Relaxed point defects in Mo36N19 (C2/m)

Each is one defect in a periodic cell, named by the atoms that it adds and removes. Nearby atoms may have rearranged, and its site needn't be the most stable one. Unless it was free, the lattice is the bulk crystal's, which may come from another functional.

One N vacancy (Mo72N37), relaxed in r2SCAN:
109
Lattice="-0.0258 0 10.151 14.869 0 -0.0117 -14.869 8.6513 0.0117" pbc="T T T"
N -7.434 4.326 0.006
Mo 3.344 0 1.146
Mo 8.317 0 1.126
Mo 13.288 0 1.131
Mo 0.873 1.436 1.143
Mo 5.812 1.432 1.121
Mo 10.812 1.432 1.123
Mo 8.347 2.804 1.085
Mo -1.595 2.883 1.14
Mo 3.32 2.873 1.142
Mo -4.073 4.326 1.12
Mo 0.871 4.326 1.144
Mo 5.69 4.326 1.102
Mo -6.522 5.847 1.097
Mo -1.595 5.768 1.14
Mo 3.32 5.779 1.142
Mo -9.057 7.219 1.133
Mo -4.057 7.219 1.134
Mo 0.873 7.215 1.143
N 1.693 0 2.538
N 6.648 0 2.541
N 11.623 0 2.528
N -0.776 1.441 2.535
N 4.166 1.442 2.542
N 9.146 1.43 2.534
N -3.249 2.885 2.537
N 1.687 2.883 2.546
N -0.776 4.326 2.541
N -3.249 5.767 2.537
N 1.687 5.769 2.546
N -5.723 7.221 2.546
N -0.776 7.21 2.535
N 6.637 2.873 2.553
N -5.718 4.326 2.563
N 4.13 4.326 2.561
N -8.232 5.778 2.565
N -10.703 7.209 2.553
Mo 3.347 0 3.937
Mo 8.301 0 3.928
Mo 13.271 0 3.925
Mo 0.876 1.441 3.938
Mo 5.828 1.445 3.929
Mo 10.792 1.443 3.921
Mo -1.594 2.882 3.935
Mo 3.348 2.879 3.941
Mo 8.305 2.888 3.9
Mo -4.077 4.326 3.932
Mo 0.881 4.326 3.941
Mo 5.824 4.326 3.907
Mo -6.564 5.764 3.912
Mo -1.594 5.77 3.935
Mo 3.348 5.772 3.941
Mo -9.041 7.206 3.941
Mo -4.077 7.208 3.933
Mo 0.876 7.21 3.938
Mo 1.572 0 6.214
Mo 6.542 0 6.212
Mo 11.496 0 6.202
Mo -0.902 1.441 6.213
Mo 4.051 1.443 6.218
Mo 9.015 1.445 6.21
Mo -3.373 2.879 6.21
Mo 1.569 2.882 6.216
Mo 6.538 2.888 6.239
Mo -5.85 4.326 6.244
Mo -0.907 4.326 6.21
Mo 4.051 4.326 6.219
Mo -3.373 5.772 6.21
Mo 1.569 5.77 6.216
Mo -10.818 7.208 6.23
Mo -5.854 7.206 6.222
Mo -0.902 7.21 6.213
Mo -8.331 5.764 6.251
N 3.22 0 7.611
N 8.195 0 7.598
N 13.15 0 7.601
N 0.75 1.441 7.616
N 5.697 1.43 7.605
N 10.677 1.442 7.598
N -1.712 2.883 7.605
N 3.223 2.885 7.614
N 8.206 2.873 7.586
N -4.156 4.326 7.59
N 0.75 4.326 7.61
N 5.692 4.326 7.588
N -6.663 5.778 7.598
N -1.712 5.769 7.605
N 3.223 5.767 7.614
N -9.172 7.221 7.617
N -4.192 7.209 7.609
N 0.75 7.21 7.616
Mo 1.555 0 9.009
Mo 6.526 0 9.014
Mo 11.499 0 8.993
Mo -0.899 1.436 9.008
Mo 4.031 1.432 9.017
Mo 9.031 1.432 9.018
Mo -3.346 2.873 9.009
Mo 1.569 2.883 9.011
Mo -5.716 4.326 9.049
Mo -0.897 4.326 9.007
Mo 4.047 4.326 9.031
Mo -3.346 5.779 9.009
Mo 1.569 5.768 9.011
Mo -10.838 7.219 9.028
Mo -5.838 7.219 9.03
Mo -0.899 7.215 9.008
Mo 6.496 2.804 9.054
Mo -8.373 5.847 9.066
